Relaxed structures from a DFT study of an O vacancy near the interface of amorphous Al2O3 on amorphous In3GaZn2O8

They can include metastable forms and reference structures, such as a clean host or a free molecule. Learned potentials proposed many of the starting structures, and made any amorphous part.

A reaction's end (Al52Ga10H2In30O157Zn20), relaxed in r2SCAN:
271
Lattice="11 0 0 0 11 0 0 0 26.1985" pbc="T T T"
O 7.538 9.45 0.233
O 0.331 10.034 0.176
In 8.202 3.507 0.428
O 5.51 7.12 0.568
In 2.543 3.731 0.654
Zn 6.986 0.235 0.827
Zn 3.594 0.338 0.787
Ga 5.714 5.245 1.042
O 9.214 5.176 0.963
In 3.447 7.434 1.096
O 1.302 7.705 1.14
In 9.394 9.077 1.091
O 5.965 3.174 1.151
O 3.841 5.201 1.413
In 0.094 5.984 1.432
Zn 0.04 2.38 1.637
O 9.168 2.222 1.698
O 3.273 9.656 1.713
O 3.293 2.033 1.902
Zn 1.337 9.705 1.943
O 1.018 3.959 2.253
O 5.87 0.106 2.409
O 9.46 7.456 2.4
O 8.866 10.521 2.542
O 0.868 0.755 2.562
O 6.534 5.625 2.725
Zn 8.468 5.706 2.699
In 5.322 2.103 2.817
O 3.959 7.259 3.139
Zn 4.164 5.209 3.42
Ga 2.349 1.508 3.457
Zn 8.892 2.735 3.529
In 4.322 9.455 3.535
Ga 10.317 0.054 3.554
O 0.599 6.485 3.599
O 0.249 9.406 3.601
O 7.176 1.974 3.917
O 9.469 4.515 3.999
Ga 10.227 7.707 4.109
In 7.295 10.703 4.138
O 3.647 0.407 4.236
O 4.74 3.545 4.22
O 6.194 8.925 4.181
In 0.678 4.416 4.328
Zn 2.341 7.118 4.285
O 10.076 1.528 4.583
In 6.463 6.893 4.562
O 2.674 5.288 4.811
O 1.822 2.57 4.86
O 8.582 7.138 5.01
O 2.998 8.729 5.174
Zn 1.219 9.472 5.329
O 8.951 10.181 5.499
In 6.394 2.894 5.626
O 6.899 5.002 5.675
O 10.912 8.077 5.879
Zn 4.4 0.506 6.022
O 6.452 0.506 6.001
In 3.249 3.869 6.128
In 9.003 5.024 6.057
O 5.193 6.926 6.243
O 0.14 4.814 6.334
In 9.192 1.054 6.46
Zn 1.28 1.548 6.481
O 4.614 2.366 6.622
O 8.218 2.984 6.758
In 8.947 8.442 6.827
O 1.321 10.63 6.81
Zn 0.448 6.557 7.07
In 3.925 8.265 7.082
Zn 5.922 5.504 7.313
O 10.72 1.856 7.506
O 9.418 6.465 7.644
O 4.378 10.319 7.597
O 2.208 2.848 7.682
O 1.845 7.762 7.85
O 7.222 8.793 7.954
In 6.5 10.816 8.038
O 4.25 4.718 8.087
Ga 0.971 9.466 8.163
O 8.422 0.609 8.414
In 4.081 2.594 8.697
O 10.225 9.165 8.764
In 7.859 2.816 8.856
In 0.454 3.072 8.949
O 6.91 4.877 8.938
O 6.01 1.749 8.998
Zn 8.719 5.665 9.248
O 4.407 8.011 9.204
O 9.59 3.943 9.685
Zn 2.408 7.538 9.787
In 6.633 8.129 9.84
O 1.841 9.728 9.783
In 3.959 10.155 9.76
O 3.293 1.163 10.024
In 4.938 5.274 10.036
In 9.325 0.151 10.233
O 6.083 10.151 10.244
Ga 10.244 8.082 10.316
O 10.894 1.495 10.408
O 1.867 3.665 10.375
O 8.6 7.209 10.479
Zn 1.494 0.495 10.587
O 0.657 6.955 10.59
O 4.69 3.344 10.786
O 8.07 1.829 10.906
Zn 6.109 1.961 11.039
O 3.307 6.314 11.099
O 6.1 6.548 11.24
Ga 3.069 2.681 11.526
O 9.994 9.526 11.557
In 1.535 5.282 11.657
In 9.486 3.126 11.751
O 3.722 9.493 11.871
Zn 7.921 6.353 12.198
O 2.232 1.168 12.34
In 4.557 7.526 12.337
Zn 5.611 10.391 12.262
O 10.894 4.426 12.613
O 8.001 4.462 12.639
O 5.438 1.206 12.682
O 6.245 8.698 12.793
O 2.786 3.973 12.884
O 10.175 1.476 13.122
Ga 9.93 8.876 13.286
In 2.389 9.493 13.441
Ga 0.972 1.403 13.578
O 8.658 7.569 13.602
O 0.611 8.23 13.776
O 3.412 7.741 14.034
O 5.714 3.64 14.288
Al 7.496 4.074 14.285
Al 0.082 4.233 14.332
Zn 3.941 4.292 14.283
Ga 5.984 1.721 14.36
In 7.163 8.756 14.614
O 1.288 10.847 14.581
O 7.746 2.287 14.665
O 0.847 2.73 14.827
O 9.403 9.947 14.823
O 1.209 5.452 14.886
O 6.294 10.671 14.898
In 9.399 1.127 15.001
O 9.48 4.412 15.077
Al 0.763 7.125 15.142
O 7.244 5.586 15.356
O 3.433 9.753 15.71
O 4.033 5.811 15.755
Al 3.731 7.728 15.828
O 4.86 1.497 15.92
O 5.643 7.744 15.925
Al 8.934 5.862 15.952
O 10.148 7.213 15.957
Al 4.951 10.721 16.01
O 2.896 3.555 16.307
O 2.023 7.276 16.326
Al 9.752 8.945 16.328
Al 1.837 10.505 16.279
Al 2.332 5.308 16.424
Al 5.734 5.855 16.354
Al 1.205 2.617 16.601
O 8.04 8.68 16.687
O 10.272 1.89 16.754
O 2.03 1.104 16.921
O 0.299 9.68 16.924
Al 4.395 2.86 16.993
H 7.738 0.047 17.123
O 0.426 4.172 17.138
H 8.446 0.294 17.229
O 5.608 4.182 17.222
Al 9.696 3.479 17.389
O 8.786 5.052 17.531
Al 6.494 8.323 17.507
O 5.414 9.88 17.489
O 7.854 2.77 17.791
O 6.593 6.422 17.919
O 3.93 7.735 17.893
Al 7.156 4.413 18.084
O 2.428 5.339 18.239
O 2.559 10.187 18.221
O 4.118 2.02 18.52
Al 4.057 9.354 18.48
Al 0.8 9.581 18.69
Al 2.459 1.084 18.774
Al 7.792 1.389 18.775
O 1.353 2.55 18.806
Al 2.676 6.937 18.864
Al 1.071 4.376 18.966
O 1.277 7.95 19.15
O 6.384 0.555 19.244
O 9.989 3.374 19.207
O 6.76 8.541 19.271
O 10.107 9.067 19.27
O 10.957 5.685 19.413
O 0.751 0.195 19.546
O 9.266 0.838 19.483
Al 10.829 1.835 19.579
Al 7.143 6.793 19.664
O 7.405 4.693 19.837
Al 9.351 4.979 19.925
Al 10.605 7.379 19.882
Al 4.96 1.513 20.042
O 8.856 6.767 19.983
O 4.469 9.326 20.217
Al 9.42 10.27 20.325
Al 6.305 9.94 20.384
O 3.259 0.826 20.455
O 3.382 6.743 20.487
O 1.803 4.285 20.827
O 5.877 6.365 20.848
O 5.891 2.782 20.97
O 7.909 10.185 21.124
O 0.398 1.882 21.291
Al 6.076 4.606 21.309
Al 4.768 7.711 21.319
O 5.477 0.332 21.435
Al 0.911 0.172 21.504
O 1.991 9.771 21.527
O 9.767 4.619 21.611
Al 2.885 5.471 21.588
O 0.065 7.398 21.6
Al 3.711 10.411 21.562
O 10.372 10.375 21.765
O 6.12 8.741 21.983
Al 1.335 3.102 22.063
O 4.305 4.543 22.156
Al 6.458 1.625 22.358
Al 1.618 8.123 22.378
Al 0.037 5.735 22.506
O 3.561 8.269 22.568
O 8.123 2.258 22.69
O 1.828 6.279 22.749
Al 7.48 9.542 22.721
O 7.122 4.832 22.808
O 2.717 2.417 22.993
Al 8.76 4.085 22.969
O 0.585 4.041 23.307
O 3.898 10.882 23.342
O 0.992 0.394 23.433
Al 4.093 3.408 23.513
O 8.918 8.875 23.499
Al 10.389 9.967 23.466
O 6.93 0.053 23.571
O 5.528 2.385 23.686
O 9.745 5.859 23.753
O 0.681 8.763 23.848
Al 2.604 0.886 23.909
O 4.937 6.405 23.983
Al 6.48 5.736 24.219
Al 4.083 7.872 24.202
Al 8.559 1.554 24.287
Al 9.18 7.342 24.437
Al 5.34 10.769 24.388
O 9.794 0.312 24.568
O 9.299 3.341 24.581
O 7.478 7.087 24.829
O 5.329 9.056 24.811
Al 0.03 3.837 24.959
O 3.955 3.382 25.289
O 2.756 8.002 25.324
Al 0.491 0.589 25.381
O 6.523 4.569 25.545
O 2.304 0.644 25.581
O 7.427 1.772 25.645
Al 5.64 2.575 25.593
Al 0.966 8.368 25.62
O 5.142 0.759 25.834
O 0.387 2.314 25.849
O 10.209 7.741 25.794
Al 6.501 8.193 25.836
O 0.991 4.939 25.944

A reaction's end (Al52Ga10H2In30O157Zn20), relaxed in r2SCAN:
271
Lattice="11 0 0 0 11 0 0 0 26.1985" pbc="T T T"
O 0.361 10.117 0.19
In 8.325 3.481 0.287
O 7.526 9.428 0.256
In 2.545 3.748 0.601
O 5.58 7.093 0.611
Zn 6.878 0.18 0.82
Zn 3.55 0.368 0.751
Ga 5.748 5.207 1.046
O 9.262 5.167 0.983
In 3.498 7.438 1.079
In 9.394 9.131 1.11
O 5.968 3.16 1.152
O 1.349 7.761 1.167
O 3.865 5.195 1.415
In 0.112 6.055 1.41
Zn 0.05 2.467 1.552
O 9.183 2.247 1.701
O 3.29 9.694 1.713
O 3.307 2.052 1.908
Zn 1.349 9.734 1.934
O 1.045 3.995 2.26
O 9.434 7.49 2.432
O 5.853 0.098 2.47
O 0.869 0.826 2.539
O 8.857 10.535 2.589
Zn 8.471 5.702 2.672
In 5.337 2.12 2.811
O 6.539 5.603 2.767
O 3.967 7.274 3.142
Ga 2.348 1.552 3.45
Zn 4.14 5.189 3.402
Ga 10.351 0.132 3.481
Zn 8.876 2.743 3.514
In 4.321 9.48 3.533
O 0.589 6.53 3.617
O 0.251 9.465 3.617
O 7.172 1.974 3.95
O 9.454 4.516 4.012
Ga 10.202 7.742 4.128
O 4.719 3.532 4.234
O 6.174 8.927 4.223
In 7.291 10.701 4.17
O 3.571 0.395 4.271
In 0.663 4.45 4.304
Zn 2.344 7.138 4.264
O 10.039 1.509 4.612
In 6.445 6.887 4.563
O 2.676 5.306 4.819
O 1.789 2.589 4.867
O 8.558 7.139 5.051
O 2.997 8.727 5.201
Zn 1.22 9.489 5.333
In 6.361 2.88 5.65
O 8.849 10.157 5.612
O 6.876 4.989 5.696
O 10.879 8.114 5.899
Zn 4.346 0.509 6.038
O 6.389 0.506 6.014
In 3.204 3.868 6.133
In 8.984 5.022 6.055
O 0.129 4.84 6.312
O 5.219 6.955 6.289
In 9.168 1.04 6.484
Zn 1.227 1.571 6.479
O 4.563 2.374 6.636
O 8.19 2.964 6.778
O 1.299 10.648 6.824
In 8.9 8.419 6.879
Zn 0.434 6.577 7.046
In 3.928 8.28 7.109
Zn 5.897 5.488 7.327
O 10.683 1.853 7.542
O 4.337 10.328 7.62
O 2.158 2.854 7.691
O 9.409 6.444 7.665
O 1.836 7.773 7.849
In 6.465 10.789 8.038
O 4.214 4.731 8.094
O 7.209 8.773 8.07
Ga 0.967 9.478 8.172
O 8.392 0.576 8.431
In 4.017 2.582 8.711
O 10.219 9.166 8.764
O 5.979 1.75 8.943
In 7.834 2.793 8.88
O 6.887 4.834 8.931
In 0.416 3.018 9.023
O 4.386 8.065 9.248
Zn 8.686 5.625 9.256
O 9.538 3.891 9.716
Zn 2.38 7.544 9.792
O 1.824 9.706 9.806
In 3.957 10.157 9.836
O 3.253 1.135 10.043
In 6.61 8.214 10.004
In 4.906 5.214 10.052
In 9.296 0.119 10.229
O 6.068 10.254 10.242
Ga 10.218 8.06 10.301
O 1.859 3.644 10.368
O 8.566 7.208 10.435
O 10.859 1.431 10.454
O 0.615 6.924 10.554
Zn 1.476 0.454 10.659
O 4.654 3.283 10.743
O 8.026 1.753 10.907
Zn 6.037 1.764 10.958
O 3.27 6.313 11.067
O 6.06 6.498 11.184
O 9.934 9.509 11.517
Ga 3.048 2.663 11.581
In 1.509 5.261 11.661
In 9.394 3.041 11.854
O 3.717 9.503 11.944
Zn 7.924 6.332 12.146
In 4.538 7.489 12.324
O 2.108 1.208 12.371
O 7.935 4.465 12.545
O 5.269 1.259 12.64
O 10.872 4.352 12.558
O 6.312 8.623 12.59
Zn 5.526 10.376 12.598
O 2.827 4.035 12.835
O 10.018 1.469 13.303
Ga 9.936 8.864 13.276
O 8.678 7.522 13.495
In 2.407 9.455 13.539
Ga 0.829 1.362 13.646
O 0.627 8.187 13.688
O 3.43 7.665 14.028
Ga 5.847 1.971 14.23
O 5.623 3.834 14.206
Al 7.467 4.17 14.229
Al 0.058 4.228 14.297
Zn 3.789 4.393 14.379
O 7.635 2.385 14.485
In 7.153 8.61 14.549
O 6.099 10.448 14.614
O 1.24 10.806 14.576
O 0.919 2.78 14.775
O 1.205 5.461 14.791
O 9.394 9.858 14.754
O 9.439 4.481 14.953
Al 0.739 7.115 15.101
In 9.11 1.092 15.219
O 7.234 5.658 15.3
O 3.389 9.746 15.636
O 4.901 1.492 15.805
O 4.012 5.805 15.845
Al 8.922 5.874 15.934
O 10.142 7.22 15.917
Al 3.722 7.672 15.856
O 5.616 7.726 15.875
Al 4.949 10.695 15.893
O 2.924 3.57 16.26
O 1.983 7.261 16.302
Al 9.716 8.966 16.319
Al 1.816 10.514 16.285
Al 5.752 5.834 16.375
Al 2.22 5.285 16.478
H 8.108 0.421 16.563
Al 1.197 2.632 16.569
O 8.013 8.562 16.583
O 10.401 1.995 16.729
O 2.063 1.128 16.863
Al 4.421 2.849 16.923
O 0.284 9.685 16.92
O 0.506 4.28 17.084
O 5.699 4.114 17.174
O 5.407 9.895 17.395
Al 9.737 3.471 17.451
O 8.764 4.999 17.473
Al 6.486 8.332 17.462
O 8.003 2.642 17.825
O 6.569 6.451 17.89
O 3.921 7.768 17.854
Al 7.226 4.21 18.1
O 2.576 10.202 18.157
O 2.445 5.351 18.273
Al 7.961 0.954 18.425
O 4.138 2.027 18.435
Al 4.082 9.388 18.446
H 8.342 10.335 18.436
Al 2.48 1.11 18.723
Al 0.827 9.591 18.681
O 1.393 2.584 18.76
Al 2.71 6.953 18.863
Al 1.06 4.404 18.993
O 6.388 0.586 19.204
O 10.151 3.508 19.23
O 1.347 7.985 19.182
O 6.7 8.531 19.241
O 10.194 9.076 19.309
O 0.816 0.228 19.513
O 10.989 5.754 19.472
O 9.326 1.046 19.615
Al 10.877 1.889 19.591
Al 7.147 6.791 19.602
O 7.443 4.686 19.819
Al 5.018 1.535 19.93
Al 10.639 7.435 19.925
Al 9.38 5.041 19.987
O 8.858 6.803 19.985
O 4.488 9.366 20.195
Al 9.363 10.355 20.173
Al 6.354 10.005 20.29
O 3.332 0.852 20.382
O 3.448 6.754 20.462
O 1.852 4.302 20.815
O 5.916 6.377 20.838
O 5.842 2.839 20.927
O 7.921 10.168 21.106
O 0.48 1.902 21.288
Al 6.08 4.64 21.277
Al 4.806 7.749 21.273
Al 0.895 0.169 21.44
O 5.517 0.357 21.437
Al 3.754 10.476 21.517
Al 2.932 5.495 21.566
O 0.1 7.42 21.64
O 2.038 9.821 21.554
O 9.722 4.682 21.71
O 10.356 10.387 21.693
Al 1.421 3.109 22.049
O 6.124 8.732 22.005
Al 6.397 1.709 22.241
O 4.333 4.573 22.18
Al 1.67 8.143 22.383
Al 0.123 5.756 22.535
O 3.597 8.241 22.563
O 8.089 2.128 22.69
O 1.905 6.306 22.734
Al 7.536 9.464 22.661
O 7.129 4.763 22.793
Al 8.688 3.856 22.885
O 2.78 2.389 22.969
O 0.687 4.065 23.272
O 3.916 10.87 23.34
O 0.965 0.401 23.442
Al 10.435 9.969 23.394
Al 4.123 3.408 23.506
O 8.98 8.833 23.47
O 5.557 2.364 23.676
O 7.008 10.934 23.657
Al 2.598 0.867 23.879
O 0.727 8.787 23.862
O 10.149 5.951 23.993
O 5.002 6.38 24.079
Al 8.31 1.168 24.215
Al 6.549 5.693 24.217
Al 4.108 7.834 24.188
Al 5.35 10.715 24.376
O 9.273 3.521 24.531
Al 9.294 7.36 24.474
O 9.768 0.253 24.551
O 7.573 7.04 24.824
O 5.34 9.016 24.834
Al 10.972 4.095 24.872
Al 0.448 0.687 25.328
O 3.997 3.388 25.285
O 2.791 8.011 25.334
O 2.282 0.76 25.567
O 7.428 1.73 25.646
Al 5.666 2.569 25.593
O 6.575 4.534 25.558
Al 1.001 8.434 25.631
O 5.152 0.725 25.831
O 0.322 2.438 25.781
Al 6.541 8.138 25.809
O 10.237 7.826 25.88
O 1.049 5.014 25.963

A reaction's end (Al52Ga10In30O157Zn20), relaxed in r2SCAN:
269
Lattice="11 0 0 0 11 0 0 0 26.1985" pbc="T T T"
O 7.547 9.483 0.234
O 0.34 10.076 0.203
In 8.242 3.529 0.396
In 2.562 3.746 0.636
O 5.545 7.171 0.613
Zn 6.941 0.244 0.802
Zn 3.602 0.338 0.759
O 9.223 5.191 1.016
Ga 5.734 5.281 1.044
O 5.981 3.196 1.14
In 3.468 7.459 1.1
In 9.4 9.113 1.076
O 1.315 7.738 1.151
O 3.857 5.22 1.414
In 0.091 6.032 1.411
Zn 0.049 2.42 1.621
O 9.18 2.245 1.708
O 3.272 9.678 1.735
O 3.29 2.031 1.904
Zn 1.336 9.721 1.959
O 1.04 3.979 2.262
O 5.855 0.113 2.421
O 9.446 7.498 2.404
O 0.86 0.796 2.569
O 8.853 10.52 2.575
Zn 8.456 5.734 2.725
In 5.339 2.121 2.781
O 6.521 5.639 2.756
O 3.928 7.26 3.165
Zn 4.12 5.176 3.421
Ga 10.323 0.097 3.515
Ga 2.341 1.547 3.474
Zn 8.864 2.722 3.536
O 0.566 6.508 3.611
O 0.242 9.442 3.635
In 4.272 9.454 3.574
O 7.157 1.964 3.949
O 9.43 4.501 4.019
Ga 10.189 7.733 4.119
O 4.707 3.51 4.192
O 6.141 8.925 4.218
In 7.256 10.701 4.152
O 3.542 0.369 4.277
In 0.639 4.433 4.31
Zn 2.307 7.114 4.294
O 10.03 1.498 4.622
In 6.404 6.885 4.583
O 2.653 5.28 4.827
O 1.757 2.575 4.891
O 8.532 7.125 5.007
O 2.934 8.714 5.224
Zn 1.169 9.491 5.382
In 6.29 2.875 5.634
O 8.825 10.163 5.585
O 6.836 4.992 5.693
O 10.837 8.092 5.899
O 6.325 0.497 5.994
Zn 4.289 0.508 6.054
In 8.946 4.98 6.069
In 3.099 3.899 6.23
O 0.104 4.839 6.303
O 5.131 6.918 6.273
In 9.129 1.042 6.49
Zn 1.148 1.591 6.526
O 4.485 2.384 6.625
O 8.105 2.949 6.77
In 8.868 8.401 6.847
O 1.178 10.654 6.871
Zn 0.373 6.561 7.071
In 3.864 8.251 7.126
Zn 5.836 5.468 7.329
O 10.591 1.964 7.539
O 4.275 10.301 7.619
O 9.344 6.413 7.661
O 2.085 2.831 7.757
O 1.766 7.751 7.878
O 7.137 8.736 7.96
In 6.405 10.758 8.009
O 4.139 4.714 8.091
Ga 0.91 9.465 8.22
O 8.327 0.552 8.41
In 3.957 2.531 8.719
O 10.152 9.137 8.778
O 5.917 1.705 8.938
In 7.756 2.77 8.883
O 6.795 4.825 8.937
In 0.327 2.993 9.139
O 4.349 8.013 9.23
Zn 8.627 5.577 9.265
O 9.408 3.835 9.744
Zn 2.249 7.486 9.829
O 1.784 9.635 9.849
In 6.528 8.128 9.866
In 3.921 10.098 9.868
O 3.213 1.067 10.027
In 4.781 5.2 10.069
In 9.219 0.063 10.202
O 6.051 10.168 10.209
Ga 10.13 8.038 10.328
O 10.809 1.32 10.428
O 1.775 3.729 10.416
O 8.472 7.194 10.401
O 0.492 6.881 10.624
Zn 1.452 0.405 10.701
O 4.579 3.243 10.736
Zn 5.913 1.664 10.938
O 7.915 1.664 10.926
O 3.171 6.304 11.072
O 5.991 6.501 11.168
O 9.841 9.496 11.516
Ga 2.934 2.732 11.585
In 1.374 5.295 11.87
In 9.182 2.895 11.993
O 3.717 9.504 11.989
Zn 7.852 6.406 12.151
In 4.476 7.462 12.317
O 2.026 1.282 12.35
O 10.792 3.984 12.513
O 5.254 1.188 12.681
O 7.935 4.559 12.651
Zn 5.532 10.328 12.711
O 2.855 4.08 12.844
O 6.222 8.573 12.761
Ga 9.932 8.93 13.292
O 9.952 1.395 13.459
O 8.694 7.546 13.5
In 2.459 9.455 13.643
Ga 0.779 1.397 13.676
O 0.63 8.345 13.723
O 3.382 7.521 14.012
O 0.914 5.637 14.06
Ga 5.859 1.97 14.203
O 5.556 3.833 14.223
Al 0.003 4.169 14.24
Al 7.318 4.196 14.243
O 7.653 2.44 14.408
Zn 3.738 4.436 14.413
In 7.196 8.601 14.604
O 1.319 10.904 14.594
O 6.454 10.579 14.715
O 1.003 2.842 14.787
O 9.394 9.863 14.809
Al 0.75 7.078 14.964
O 9.6 4.384 15.305
In 8.977 1.038 15.383
O 7.3 5.624 15.371
O 3.122 9.4 15.714
Al 3.655 7.646 15.847
O 4.059 5.791 15.903
O 10.189 7.238 15.868
O 5.667 7.693 15.922
O 5.248 1.591 15.96
Al 8.988 5.922 15.982
O 1.928 6.918 16.237
Al 6.157 0.114 16.347
O 3.036 3.555 16.294
Al 9.798 8.954 16.313
Al 1.863 10.518 16.274
Al 5.773 5.875 16.401
Al 1.273 2.633 16.563
Al 2.388 5.224 16.709
O 8.089 8.592 16.673
O 10.472 2.046 16.792
O 2.143 1.136 16.868
O 0.324 9.704 16.929
Al 4.553 2.902 16.969
O 0.706 4.354 17.043
O 5.742 4.207 17.232
Al 9.827 3.651 17.257
O 5.514 9.857 17.39
Al 6.548 8.286 17.491
O 8.898 5.218 17.61
O 8.056 2.903 17.718
O 3.883 7.758 17.862
O 6.628 6.441 17.955
Al 7.282 4.46 18.106
Al 7.954 1.25 18.242
O 2.609 10.257 18.22
Al 4.101 9.41 18.344
O 4.226 2.063 18.459
O 2.578 5.326 18.461
Al 2.568 1.144 18.704
Al 0.849 9.633 18.668
O 1.467 2.602 18.754
Al 2.723 6.986 18.954
O 6.503 0.639 19.08
O 10.213 3.532 19.12
Al 1.109 4.402 19.059
O 1.343 8.026 19.176
O 6.818 8.57 19.248
O 9.322 0.897 19.307
O 10.158 9.119 19.261
Al 10.884 1.884 19.43
O 0.056 5.795 19.437
O 0.794 0.24 19.515
Al 7.212 6.836 19.687
O 7.485 4.759 19.858
Al 9.44 5.064 19.892
Al 10.66 7.469 19.905
Al 5.096 1.587 19.95
O 8.921 6.838 20.026
O 4.53 9.393 20.134
Al 9.468 10.385 20.236
Al 6.379 10.018 20.277
O 3.358 0.916 20.391
O 3.432 6.817 20.557
O 1.828 4.341 20.885
O 5.93 6.43 20.869
O 5.915 2.869 20.959
O 7.966 10.247 21.054
O 0.426 1.942 21.206
O 5.59 0.406 21.333
Al 6.133 4.672 21.305
Al 4.821 7.799 21.305
Al 0.938 0.235 21.419
O 2.061 9.864 21.527
Al 3.781 10.514 21.461
O 9.826 4.669 21.594
Al 2.93 5.522 21.634
O 0.13 7.473 21.622
O 10.4 10.444 21.712
O 6.156 8.828 21.968
Al 1.342 3.121 22.059
O 4.352 4.602 22.196
Al 6.508 1.712 22.293
Al 1.683 8.189 22.379
Al 0.088 5.786 22.497
O 3.604 8.313 22.582
Al 7.547 9.61 22.646
O 8.166 2.317 22.68
O 7.17 4.877 22.82
O 1.866 6.33 22.791
O 2.738 2.438 22.982
Al 8.817 4.129 22.954
O 0.609 4.062 23.316
O 3.979 10.952 23.263
O 0.992 0.455 23.406
Al 10.44 10.034 23.409
O 7.006 0.11 23.549
Al 4.122 3.418 23.495
O 8.966 8.929 23.461
O 5.57 2.407 23.673
O 9.787 5.907 23.742
Al 2.631 0.878 23.851
O 0.73 8.841 23.854
O 4.976 6.455 24.067
Al 6.523 5.775 24.224
Al 4.107 7.919 24.209
Al 8.541 1.539 24.256
Al 5.394 10.815 24.338
Al 9.216 7.401 24.402
O 9.819 0.343 24.561
O 9.328 3.377 24.595
O 7.521 7.132 24.831
O 5.346 9.113 24.817
Al 0.06 3.853 24.954
O 3.984 3.396 25.283
O 2.782 8.046 25.345
Al 0.52 0.613 25.353
O 2.34 0.609 25.529
O 7.444 1.798 25.642
Al 5.665 2.595 25.579
O 6.565 4.62 25.569
Al 0.989 8.419 25.617
O 5.17 0.773 25.821
O 10.235 7.777 25.788
Al 6.514 8.223 25.821
O 0.454 2.337 25.857
O 1 4.961 25.96
